Relaxed crystal structures

CaLa3Sb4 (Pm-3m), relaxed in r2SCAN:
{"group": "Pm-3m", "cell": {"a": 6.53}, "sites": [["Ca", "1a", 0, 0, 0], ["La", "3c", 0, 0.5, 0.5], ["Sb", "1b", 0.5, 0.5, 0.5], ["Sb", "3d", 0.5, 0, 0]]}

Ca2LaN2 (P-3m1), relaxed in r2SCAN:
{"group": "P-3m1", "cell": {"a": 3.675, "c": 9.501}, "sites": [["La", "1a", 0, 0, 0], ["N", "2d", "1/3", "2/3", 0.1629], ["Ca", "2d", "1/3", "2/3", 0.7076]]}

Ca2La2N3 (R-3m), relaxed in r2SCAN:
{"group": "R-3m", "cell": {"a": 3.701, "c": 37.711}, "sites": [["N", "3a", 0, 0, 0], ["La", "6c", 0, 0, 0.3744], ["N", "6c", 0, 0, 0.2515], ["Ca", "6c", 0, 0, 0.1143]]}

Ca4LaN3 (R-3m), relaxed in r2SCAN:
{"group": "R-3m", "cell": {"a": 3.647, "c": 47.84}, "sites": [["La", "3a", 0, 0, 0], ["N", "3b", 0, 0, 0.5], ["N", "6c", 0, 0, 0.3008], ["Ca", "6c", 0, 0, 0.3917], ["Ca", "6c", 0, 0, 0.1925]]}

SrCaLaN2 (P3m1), relaxed in r2SCAN:
{"group": "P3m1", "cell": {"a": 3.734, "c": 9.78}, "sites": [["La", "1a", 0, 0, 0], ["N", "1b", "1/3", "2/3", 0.1578], ["N", "1c", "2/3", "1/3", 0.8452], ["Ca", "1c", "2/3", "1/3", 0.2809], ["Sr", "1b", "1/3", "2/3", 0.7012]]}

CaLa3Bi3Te (Pm-3m), no spin, relaxed in r2SCAN:
{"group": "Pm-3m", "cell": {"a": 6.602}, "sites": [["Ca", "1a", 0, 0, 0], ["La", "3c", 0, 0.5, 0.5], ["Te", "1b", 0.5, 0.5, 0.5], ["Bi", "3d", 0.5, 0, 0]]}

CaLa3Bi3Te (Pm-3m), relaxed in r2SCAN:
{"group": "Pm-3m", "cell": {"a": 6.602}, "sites": [["Ca", "1a", 0, 0, 0], ["La", "3c", 0, 0.5, 0.5], ["Te", "1b", 0.5, 0.5, 0.5], ["Bi", "3d", 0.5, 0, 0]]}
